Relaxed structures: Pd(001) on YPO4(100) (zircon structure)

The metal film is strained to fit the substrate, and the learned potential PET-MAD placed it. DFT then relaxed the substrate's upper half and the film's two nearest planes, with the rest of the film rigid.

The interface (72 O, 18 P, 64 Pd and 18 Y atoms), relaxed in r2SCAN+rVV10:
172
Lattice="6.0188 6.8764 0 -12.0377 6.8764 0 0 0 28.0501" pbc="T T F"
O -2.498 3.437 5.5
O -8.037 6.876 5.5
O -2.018 6.876 5.5
O 4 6.876 5.5
O -8.517 10.314 5.5
O -2.498 10.314 5.5
O -0.482 2.251 6.607
P -1.488 3.439 6.621
O -6.503 4.627 6.606
O -0.484 4.627 6.606
O -4.032 5.688 6.609
O 1.987 5.688 6.609
P -9.046 6.876 6.622
P -3.027 6.876 6.622
P 2.992 6.876 6.622
O -10.05 8.064 6.608
O -4.031 8.064 6.608
O 1.987 8.064 6.608
O -6.501 9.127 6.607
O -0.482 9.127 6.607
P -7.507 10.315 6.621
P -1.488 10.315 6.621
O -6.502 11.503 6.606
O -4.032 12.565 6.609
Y -4.421 3.438 6.745
Y 1.598 3.438 6.745
Y -6.113 6.877 6.743
Y -0.094 6.877 6.743
Y 5.924 6.877 6.743
Y -4.421 10.315 6.745
O -2.38 3.438 7.911
O -8.152 6.877 7.911
O -2.133 6.877 7.911
O 3.885 6.877 7.911
O -8.399 10.314 7.911
O -2.38 10.314 7.911
O -5.053 3.439 8.935
O 0.966 3.439 8.935
O -11.499 6.876 8.936
O -5.48 6.876 8.936
O 0.539 6.876 8.936
O -5.053 10.316 8.935
O -0.959 2.233 10.14
P -6.019 3.438 10.14
Y -3.009 3.438 10.14
P 0 3.438 10.14
Y 3.009 3.438 10.14
O -6.978 4.644 10.14
O -0.959 4.644 10.14
O -9.574 5.671 10.14
O -3.555 5.671 10.14
O 2.463 5.671 10.14
P -10.533 6.876 10.14
Y -7.524 6.876 10.14
P -4.514 6.876 10.14
Y -1.505 6.876 10.14
P 1.505 6.876 10.14
Y 4.514 6.876 10.14
O -9.574 8.082 10.14
O -3.556 8.082 10.14
O 2.463 8.082 10.14
O -6.978 9.109 10.14
O -0.959 9.109 10.14
P -6.019 10.315 10.14
Y -3.009 10.315 10.14
O -6.978 11.52 10.14
O -5.057 3.442 11.349
O 0.966 3.439 11.347
O -11.497 6.875 11.347
O -5.48 6.875 11.347
O 0.543 6.872 11.35
O -5.054 10.316 11.347
O -2.442 3.447 12.342
O -2.071 6.866 12.343
O -8.086 6.867 12.372
O 3.937 6.851 12.35
O -8.466 10.322 12.371
O -2.432 10.339 12.352
O -0.5 2.239 13.527
P -1.46 3.442 13.529
O -0.491 4.64 13.544
O -4.022 5.673 13.542
P -3.054 6.87 13.529
O -10.033 8.079 13.547
O -4.013 8.074 13.527
O 2.003 8.078 13.538
O -6.518 9.111 13.546
O -0.497 9.111 13.536
Y -4.463 3.436 13.599
Y 1.56 3.433 13.618
O -6.523 4.635 13.605
O 2.009 5.678 13.601
P -9.067 6.878 13.563
Y -6.073 6.88 13.618
Y -0.05 6.877 13.599
P 2.973 6.881 13.551
Y 5.971 6.88 13.598
P -7.483 10.312 13.561
Y -4.465 10.309 13.598
P -1.467 10.307 13.553
O -6.516 11.515 13.565
O -4.014 12.551 13.571
O -2.419 3.44 14.726
O -2.095 6.872 14.726
O 3.94 6.911 14.738
O -2.433 10.273 14.741
O -8.137 6.889 14.783
O -8.412 10.306 14.782
Pd 1.126 2.564 16.639
Pd -5.641 7.71 16.639
Pd -8.276 8.575 16.644
Pd 0.75 8.574 16.627
Pd -1.436 3.443 16.689
Pd -4.181 4.24 16.681
Pd 2.211 5.115 16.67
Pd -6.727 5.16 16.67
Pd -9.463 5.93 16.664
Pd -0.338 6.032 16.681
Pd -3.081 6.824 16.688
Pd -11.992 6.905 16.678
Pd 3.374 7.755 16.682
Pd -1.874 9.396 16.68
Pd -4.562 10.245 16.677
Pd -7.091 11.22 16.663
Pd -0.743 1.722 18.599
Pd -3.38 2.526 18.576
Pd 0.377 4.274 18.583
Pd -2.258 5.136 18.595
Pd -4.892 5.999 18.583
Pd 4.137 6.004 18.583
Pd -7.533 6.863 18.562
Pd 1.497 6.857 18.582
Pd -10.147 7.713 18.578
Pd -1.138 7.747 18.574
Pd -3.773 8.553 18.598
Pd -6.406 9.436 18.578
Pd -9.019 10.286 18.561
Pd 0.005 10.293 18.581
Pd -2.635 11.146 18.582
Pd -5.268 12.012 18.574
Pd 1.128 2.558 20.474
Pd -1.505 3.418 20.474
Pd -4.139 4.277 20.474
Pd -6.772 5.137 20.474
Pd 2.256 5.137 20.474
Pd -9.405 5.996 20.474
Pd -0.377 5.996 20.474
Pd -3.01 6.856 20.474
Pd -5.643 7.715 20.474
Pd 3.385 7.715 20.474
Pd -8.277 8.575 20.474
Pd 0.752 8.575 20.474
Pd -1.882 9.434 20.474
Pd -4.515 10.294 20.474
Pd -7.148 11.154 20.474
Pd -6.02 13.732 20.474
Pd -0.753 1.699 22.42
Pd -3.386 2.558 22.42
Pd 0.375 4.277 22.42
Pd -2.258 5.137 22.42
Pd -4.891 5.996 22.42
Pd 4.137 5.996 22.42
Pd -7.524 6.856 22.42
Pd 1.504 6.856 22.42
Pd -10.158 7.715 22.42
Pd -1.129 7.715 22.42
Pd -3.763 8.575 22.42
Pd -6.396 9.435 22.42
Pd -9.029 10.294 22.42
Pd -0.001 10.294 22.42
Pd -2.634 11.154 22.42
Pd -5.267 12.013 22.42

The substrate's slab alone (72 O, 18 P and 18 Y atoms), relaxed in r2SCAN+rVV10:
108
Lattice="6.0188 6.8764 0 -12.0377 6.8764 0 0 0 28.0501" pbc="T T F"
O -2.498 3.437 5.5
O -8.037 6.876 5.5
O -2.018 6.876 5.5
O 4 6.876 5.5
O -8.517 10.314 5.5
O -2.498 10.314 5.5
O -0.482 2.251 6.607
P -1.488 3.439 6.621
O -6.503 4.627 6.606
O -0.484 4.627 6.606
O -4.032 5.688 6.609
O 1.987 5.688 6.609
P -9.046 6.876 6.622
P -3.027 6.876 6.622
P 2.992 6.876 6.622
O -10.05 8.064 6.608
O -4.031 8.064 6.608
O 1.987 8.064 6.608
O -6.501 9.127 6.607
O -0.482 9.127 6.607
P -7.507 10.315 6.621
P -1.488 10.315 6.621
O -6.502 11.503 6.606
O -4.032 12.565 6.609
Y -4.421 3.438 6.745
Y 1.598 3.438 6.745
Y -6.113 6.877 6.743
Y -0.094 6.877 6.743
Y 5.924 6.877 6.743
Y -4.421 10.315 6.745
O -2.38 3.438 7.911
O -8.152 6.877 7.911
O -2.133 6.877 7.911
O 3.885 6.877 7.911
O -8.399 10.314 7.911
O -2.38 10.314 7.911
O -5.053 3.439 8.935
O 0.966 3.439 8.935
O -11.499 6.876 8.936
O -5.48 6.876 8.936
O 0.539 6.876 8.936
O -5.053 10.316 8.935
O -0.959 2.233 10.14
P -6.019 3.438 10.14
Y -3.009 3.438 10.14
P 0 3.438 10.14
Y 3.009 3.438 10.14
O -6.978 4.644 10.14
O -0.959 4.644 10.14
O -9.574 5.671 10.14
O -3.555 5.671 10.14
O 2.463 5.671 10.14
P -10.533 6.876 10.14
Y -7.524 6.876 10.14
P -4.514 6.876 10.14
Y -1.505 6.876 10.14
P 1.505 6.876 10.14
Y 4.514 6.876 10.14
O -9.574 8.082 10.14
O -3.556 8.082 10.14
O 2.463 8.082 10.14
O -6.978 9.109 10.14
O -0.959 9.109 10.14
P -6.019 10.315 10.14
Y -3.009 10.315 10.14
O -6.978 11.52 10.14
O -5.053 3.439 11.346
O 0.966 3.439 11.346
O -11.499 6.876 11.346
O -5.481 6.876 11.346
O 0.538 6.876 11.346
O -5.053 10.315 11.346
O -2.38 3.437 12.37
O -8.151 6.874 12.37
O -2.132 6.874 12.37
O 3.887 6.874 12.37
O -8.399 10.313 12.37
O -2.38 10.313 12.37
Y -4.42 3.437 13.538
Y 1.599 3.437 13.538
Y -6.113 6.875 13.538
Y -0.094 6.875 13.538
Y 5.925 6.875 13.538
Y -4.42 10.314 13.538
O -0.481 2.25 13.673
P -1.487 3.437 13.659
O -6.502 4.626 13.673
O -0.483 4.626 13.673
O -4.031 5.688 13.672
O 1.988 5.688 13.672
P -9.044 6.875 13.658
P -3.026 6.875 13.658
P 2.993 6.875 13.658
O -10.05 8.063 13.668
O -4.031 8.063 13.668
O 1.988 8.063 13.668
O -6.5 9.127 13.673
O -0.481 9.127 13.673
P -7.506 10.313 13.659
P -1.487 10.313 13.659
O -6.502 11.502 13.673
O -4.031 12.564 13.672
O -2.497 3.434 14.78
O -8.036 6.877 14.781
O -2.017 6.877 14.781
O 4.002 6.877 14.781
O -8.515 10.31 14.78
O -2.496 10.31 14.78

The strained film alone (64 Pd atoms), relaxed in r2SCAN+rVV10:
64
Lattice="6.0188 6.8764 0 -12.0377 6.8764 0 0 0 28.0501" pbc="T T F"
Pd 1.865 2.188 17.139
Pd -0.769 3.048 17.139
Pd -3.402 3.908 17.139
Pd -6.035 4.767 17.139
Pd 2.993 4.767 17.139
Pd -8.668 5.627 17.139
Pd 0.36 5.627 17.139
Pd -11.302 6.486 17.139
Pd -2.273 6.486 17.139
Pd -4.907 7.346 17.139
Pd 4.122 7.346 17.139
Pd -7.54 8.205 17.139
Pd 1.489 8.205 17.139
Pd -1.145 9.065 17.139
Pd -3.778 9.924 17.139
Pd -6.411 10.784 17.139
Pd -0.015 1.33 19.036
Pd -2.648 2.189 19.036
Pd -5.281 3.049 19.036
Pd 1.114 3.908 19.036
Pd -1.52 4.768 19.036
Pd -4.153 5.627 19.036
Pd 4.875 5.627 19.036
Pd -6.786 6.487 19.036
Pd 2.242 6.487 19.036
Pd -9.419 7.346 19.036
Pd -0.391 7.346 19.036
Pd -3.024 8.206 19.036
Pd -5.658 9.065 19.036
Pd -8.291 9.925 19.036
Pd -1.896 10.784 19.036
Pd -4.529 11.644 19.036
Pd 1.868 2.191 20.925
Pd -0.765 3.05 20.925
Pd -3.398 3.91 20.925
Pd -6.032 4.769 20.925
Pd 2.997 4.769 20.925
Pd -8.665 5.629 20.925
Pd 0.363 5.629 20.925
Pd -11.298 6.489 20.925
Pd -2.27 6.489 20.925
Pd -4.903 7.348 20.925
Pd 4.125 7.348 20.925
Pd -7.536 8.208 20.925
Pd 1.492 8.208 20.925
Pd -1.141 9.067 20.925
Pd -3.775 9.927 20.925
Pd -6.408 10.786 20.925
Pd -0.013 1.331 22.871
Pd -2.646 2.191 22.871
Pd -5.279 3.05 22.871
Pd 1.116 3.91 22.871
Pd -1.518 4.769 22.871
Pd -4.151 5.629 22.871
Pd 4.878 5.629 22.871
Pd -6.784 6.489 22.871
Pd 2.244 6.489 22.871
Pd -9.417 7.348 22.871
Pd -0.389 7.348 22.871
Pd -3.022 8.208 22.871
Pd -5.655 9.067 22.871
Pd -8.289 9.927 22.871
Pd -1.894 10.786 22.871
Pd -4.527 11.646 22.871
